Relaxed structures: R-3m NaLuS2(0001) on Cmcm Ta3N5(001)

6 cells of NaLuS2(0001) on 4 of Ta3N5(001), with [11-20] along [100]; the film is strained by +2.0% and +0.2% in the plane and −0.7% along its normal. The learned potential PET-MAD placed the film on the substrate, for up to three pairs of terminations. DFT then relaxed up to 6 Å on each side of the interface, with the rest of the substrate held and the rest of the film rigid, and the same atoms of each slab alone.

The interface (18 Lu, 100 N, 18 Na, 36 S and 60 Ta atoms), relaxed in r2SCAN+rVV10:
232
Lattice="3.874 0 0 0 20.4808 0 0 0 57.6" pbc="T T F"
N 1.934 2.02 6.596
N 3.871 7.14 6.596
N 1.934 12.26 6.596
N 3.871 17.38 6.596
Ta 3.871 1.461 6.862
Ta 1.934 6.581 6.862
Ta 3.871 11.702 6.862
Ta 1.934 16.822 6.862
N 1.935 4.817 7.318
N 3.872 9.937 7.318
N 1.935 15.057 7.318
N 3.872 20.177 7.318
Ta 1.936 3.241 8.421
Ta 3.873 8.361 8.421
Ta 1.936 13.481 8.421
Ta 3.873 18.601 8.421
N 3.873 2.507 8.531
N 1.936 7.627 8.531
N 3.873 12.748 8.531
N 1.936 17.868 8.531
N 1.939 4.658 9.929
N 0.002 9.778 9.929
N 1.939 14.898 9.929
N 0.002 20.018 9.929
N 1.937 1.987 10.333
N 3.873 7.107 10.333
N 1.937 12.227 10.333
N 3.873 17.347 10.333
Ta 0.002 1.381 10.531
Ta 1.94 6.501 10.531
Ta 0.002 11.621 10.531
Ta 1.94 16.741 10.531
Ta 1.937 3.752 11.743
Ta 0 8.872 11.743
Ta 1.937 13.992 11.743
Ta 0 19.112 11.743
N 0 3.158 11.883
N 1.937 8.278 11.883
N 0 13.398 11.883
N 1.937 18.518 11.883
N 0 0.482 12.351
N 1.937 5.602 12.351
N 0 10.722 12.351
N 1.937 15.842 12.351
Ta 0 2.016 13.694
N 1.937 2.694 13.694
Ta 1.937 7.136 13.694
N 0 7.814 13.694
Ta 0 12.257 13.694
N 1.937 12.934 13.694
Ta 1.937 17.377 13.694
N 0 18.054 13.694
N 0 0.482 15.038
N 1.937 5.602 15.038
N 0 10.722 15.038
N 1.937 15.842 15.038
N 0 3.158 15.506
N 1.937 8.278 15.506
N 0 13.398 15.506
N 1.937 18.518 15.506
Ta 1.937 3.752 15.646
Ta 0 8.872 15.646
Ta 1.937 13.992 15.646
Ta 0 19.112 15.646
Ta 0 1.369 16.879
Ta 1.937 6.489 16.879
Ta 0 11.609 16.879
Ta 1.937 16.729 16.879
N 1.937 1.963 17.019
N 0 7.083 17.019
N 1.937 12.203 17.019
N 0 17.323 17.019
N 1.937 4.639 17.487
N 0 9.759 17.487
N 1.937 14.879 17.487
N 0 19.999 17.487
N 0 2.426 18.83
Ta 1.937 3.104 18.83
N 1.937 7.547 18.83
Ta 0 8.224 18.83
N 0 12.667 18.83
Ta 1.937 13.344 18.83
N 1.937 17.787 18.83
Ta 0 18.464 18.83
N 1.937 4.639 20.174
N 0 9.759 20.174
N 1.937 14.879 20.174
N 0 19.999 20.174
N 1.937 1.963 20.642
N 0 7.083 20.642
N 1.937 12.203 20.642
N 0 17.323 20.642
Ta 0 1.369 20.782
Ta 1.937 6.489 20.782
Ta 0 11.609 20.782
Ta 1.937 16.729 20.782
Ta 1.937 3.752 22.015
Ta 0 8.872 22.015
Ta 1.937 13.992 22.015
Ta 0 19.112 22.015
N 0 3.158 22.155
N 1.937 8.278 22.155
N 0 13.398 22.155
N 1.937 18.518 22.155
N 0 0.482 22.623
N 1.937 5.602 22.623
N 0 10.722 22.623
N 1.937 15.842 22.623
Ta 0 2.016 23.966
N 1.937 2.694 23.966
Ta 1.937 7.136 23.966
N 0 7.814 23.966
Ta 0 12.257 23.966
N 1.937 12.934 23.966
Ta 1.937 17.377 23.966
N 0 18.054 23.966
N 0 0.482 25.31
N 1.937 5.602 25.31
N 0 10.722 25.31
N 1.937 15.842 25.31
N 0 3.158 25.778
N 1.937 8.278 25.778
N 0 13.398 25.778
N 1.937 18.518 25.778
Ta 1.937 3.752 25.918
Ta 0 8.872 25.918
Ta 1.937 13.992 25.918
Ta 0 19.112 25.918
Ta 0 1.385 27.145
Ta 1.937 6.46 27.129
Ta 0 11.653 27.113
Ta 1.937 16.744 27.118
N 1.937 1.977 27.343
N 0 7.101 27.33
N 1.937 12.218 27.343
N 0 17.314 27.274
N 3.873 9.798 27.74
N 1.937 14.886 27.738
N 0.001 20.006 27.715
N 1.937 4.631 27.755
N 1.937 7.635 29.098
N 1.938 17.832 29.058
Ta 0.001 18.512 29.118
N 0 2.386 29.192
Ta 0 8.402 29.152
N 0.001 12.725 29.16
Ta 1.938 13.465 29.214
Ta 1.937 3.067 29.255
N 3.873 20.045 30.292
N 1.937 4.712 30.436
N 0.001 9.908 30.439
N 1.938 15.053 30.416
Ta 1.937 6.527 30.724
Ta 1.938 16.858 30.835
N 3.873 7.052 30.931
Ta 0.001 11.707 30.893
N 0.001 17.349 30.904
Ta 0 1.208 30.977
N 1.937 1.883 30.974
N 1.938 12.271 30.961
Na 0.001 14.85 31.845
Na 0.002 4.276 31.991
Na 0.007 8.759 32.478
S 1.941 16.609 33.446
S 0.006 20.418 33.451
S 0.005 13.015 33.638
S 1.946 3.278 33.89
S 1.945 9.825 33.933
S 0.011 6.456 33.983
Lu 0.005 17.967 34.808
Lu 1.944 0.918 35.027
Lu 1.943 14.343 35.046
Lu 0.008 10.969 35.318
Lu 0.009 4.215 35.41
Lu 1.947 7.568 35.395
S 1.942 18.979 36.321
S 0.006 15.635 36.358
S 0.007 1.864 36.669
S 1.944 12.233 36.687
S 0.009 8.769 36.818
S 1.946 5.353 36.873
Na 1.946 3.078 38.45
Na 0.008 6.491 38.45
Na 1.946 9.905 38.45
Na 0.008 13.318 38.45
Na 1.946 16.732 38.45
Na 0.008 20.145 38.45
S 1.945 0.798 40.235
S 0.008 4.212 40.235
S 1.945 7.625 40.235
S 0.008 11.039 40.235
S 1.945 14.452 40.235
S 0.008 17.866 40.235
Lu 0.009 1.94 41.697
Lu 1.946 5.354 41.697
Lu 0.009 8.767 41.697
Lu 1.946 12.181 41.697
Lu 0.009 15.594 41.697
Lu 1.946 19.007 41.697
S 1.946 3.084 43.158
S 0.009 6.497 43.158
S 1.946 9.911 43.158
S 0.009 13.324 43.158
S 1.946 16.738 43.158
S 0.009 20.151 43.158
Na 1.946 0.802 44.943
Na 0.008 4.215 44.943
Na 1.946 7.629 44.943
Na 0.008 11.042 44.943
Na 1.946 14.456 44.943
Na 0.008 17.869 44.943
S 0.009 1.925 46.717
S 1.946 5.376 46.712
S 0.009 8.752 46.717
S 1.946 12.203 46.712
S 0.009 15.579 46.717
S 1.946 19.029 46.712
Lu 1.945 3.114 48.157
Lu 0.008 6.479 48.206
Lu 1.945 9.941 48.157
Lu 0.008 13.306 48.206
Lu 1.945 16.767 48.157
Lu 0.008 20.133 48.206
S 0.01 4.226 49.631
S 0.01 11.053 49.631
S 0.01 17.88 49.631
S 1.946 0.826 49.682
S 1.946 7.653 49.682
S 1.946 14.48 49.682
Na 0.01 2 51.032
Na 0.01 8.826 51.032
Na 0.01 15.653 51.032

The strained slab of R-3m NaLuS2(0001) alone (18 Lu, 18 Na and 36 S atoms), relaxed in r2SCAN+rVV10:
72
Lattice="3.874 0 0 0 20.4808 0 0 0 32" pbc="T T F"
Na 0.01 1.876 6.656
Na 0.01 8.703 6.656
Na 0.01 15.53 6.656
S 1.946 3.052 8.021
S 1.946 9.879 8.021
S 1.946 16.706 8.021
S 0.009 6.476 8.067
S 0.009 13.302 8.067
S 0.009 20.129 8.067
Lu 1.946 0.761 9.53
Lu 0.01 4.23 9.479
Lu 1.947 7.588 9.529
Lu 0.009 11.056 9.479
Lu 1.946 14.415 9.53
Lu 0.009 17.883 9.479
S 0.009 1.954 10.961
S 1.946 5.325 10.964
S 0.009 8.781 10.961
S 1.946 12.151 10.964
S 0.009 15.608 10.962
S 1.946 18.979 10.964
Na 1.945 3.074 12.753
Na 0.008 6.487 12.753
Na 1.945 9.9 12.753
Na 0.008 13.314 12.753
Na 1.945 16.727 12.753
Na 0.008 20.141 12.753
S 1.944 0.794 14.537
S 0.007 4.208 14.537
S 1.944 7.621 14.537
S 0.007 11.034 14.537
S 1.944 14.448 14.537
S 0.007 17.861 14.537
Lu 0.009 1.936 15.999
Lu 1.946 5.349 15.999
Lu 0.009 8.763 15.999
Lu 1.946 12.176 15.999
Lu 0.009 15.59 15.999
Lu 1.946 19.003 15.999
S 1.945 3.079 17.46
S 0.008 6.493 17.46
S 1.945 9.906 17.46
S 0.008 13.32 17.46
S 1.945 16.733 17.46
S 0.008 20.147 17.46
Na 1.945 0.798 19.245
Na 0.008 4.211 19.245
Na 1.945 7.625 19.245
Na 0.008 11.038 19.245
Na 1.945 14.452 19.245
Na 0.008 17.865 19.245
S 0.008 1.92 21.019
S 1.945 5.371 21.015
S 0.008 8.747 21.019
S 1.945 12.198 21.015
S 0.008 15.574 21.019
S 1.945 19.025 21.015
Lu 1.944 3.109 22.459
Lu 0.008 6.475 22.509
Lu 1.944 9.936 22.459
Lu 0.008 13.302 22.509
Lu 1.944 16.763 22.459
Lu 0.008 20.128 22.509
S 0.009 4.222 23.934
S 0.009 11.049 23.934
S 0.009 17.876 23.934
S 1.945 0.822 23.984
S 1.945 7.648 23.984
S 1.945 14.475 23.984
Na 0.01 1.995 25.335
Na 0.01 8.822 25.335
Na 0.01 15.649 25.335
